Relaxed crystal structures

Tl5Pb4 (I4/mmm), relaxed in r2SCAN:
{"group": "I4/mmm", "cell": {"a": 10.643, "c": 4.885}, "sites": [["Tl", "2a", 0, 0, 0], ["Tl", "8h", 0.3339, 0.3339, 0], ["Pb", "8i", 0.3385, 0, 0]]}

NaTl5Pb5 (Cm), relaxed in r2SCAN:
{"group": "Cm", "cell": {"a": 11.158, "b": 4.948, "c": 12.399, "beta": 104.26}, "sites": [["Na", "2a", 0, 0, 0], ["Tl", "2a", 0.1871, 0, 0.2677], ["Tl", "2a", 0.2697, 0, 0.9095], ["Tl", "2a", 0.5393, 0, 0.8183], ["Tl", "2a", 0.7304, 0, 0.0882], ["Tl", "2a", 0.8114, 0, 0.7303], ["Pb", "2a", 0.0847, 0, 0.6331], ["Pb", "2a", 0.3615, 0, 0.5496], ["Pb", "2a", 0.4586, 0, 0.1848], ["Pb", "2a", 0.6357, 0, 0.4515], ["Pb", "2a", 0.9133, 0, 0.3619]]}

CsTlPb (Cm), relaxed in r2SCAN:
{"group": "Cm", "cell": {"a": 16.457, "b": 4.541, "c": 8.268, "beta": 119.56}, "sites": [["Cs", "2a", 0, 0, 0], ["Cs", "2a", 0.3255, 0, 0.3249], ["Tl", "2a", 0.0468, 0, 0.5471], ["Tl", "2a", 0.6624, 0, 0.4569], ["Pb", "2a", 0.2725, 0, 0.7727], ["Pb", "2a", 0.6667, 0, 0.8589]]}

CsTlPb (Imma), relaxed in r2SCAN:
{"group": "Imma", "cell": {"a": 6.906, "b": 6.895, "c": 9.582}, "sites": [["Cs", "4e", 0, 0.25, 0.625], ["Tl", "4a", 0, 0, 0], ["Pb", "4c", 0.25, 0.25, 0.25]]}

CsTlPb (Cm), relaxed in PBEsol:
{"group": "Cm", "cell": {"a": 16.233, "b": 4.466, "c": 8.09, "beta": 119.32}, "sites": [["Cs", "2a", 0, 0, 0], ["Cs", "2a", 0.3265, 0, 0.3255], ["Tl", "2a", 0.0465, 0, 0.5458], ["Tl", "2a", 0.6627, 0, 0.4526], ["Pb", "2a", 0.2736, 0, 0.7719], ["Pb", "2a", 0.6659, 0, 0.8619]]}

Tl7Pb5 (Pmm2), relaxed in r2SCAN:
{"group": "Pmm2", "cell": {"a": 3.453, "b": 10.387, "c": 10.259}, "sites": [["Tl", "1a", 0, 0, 0], ["Tl", "1a", 0, 0, 0.5023], ["Tl", "1d", 0.5, 0.5, 0.7435], ["Tl", "2g", 0, 0.3331, 0.4982], ["Tl", "2h", 0.5, 0.1677, 0.246], ["Pb", "1d", 0.5, 0.5, 0.2385], ["Pb", "2g", 0, 0.336, 0.995], ["Pb", "2h", 0.5, 0.1656, 0.7522]]}

TlPb (R-3m), relaxed in r2SCAN:
{"group": "R-3m", "cell": {"a": 3.51, "c": 17.192}, "sites": [["Tl", "3a", 0, 0, 0], ["Pb", "3b", 0, 0, 0.5]]}

TlPb (P4/mmm), relaxed in r2SCAN:
{"group": "P4/mmm", "cell": {"a": 3.418, "c": 5.231}, "sites": [["Tl", "1a", 0, 0, 0], ["Pb", "1d", 0.5, 0.5, 0.5]]}

KTlPb (Imma), relaxed in r2SCAN:
{"group": "Imma", "cell": {"a": 6.755, "b": 6.589, "c": 9.291}, "sites": [["K", "4e", 0, 0.25, 0.6237], ["Tl", "4a", 0, 0, 0], ["Pb", "4c", 0.25, 0.25, 0.25]]}
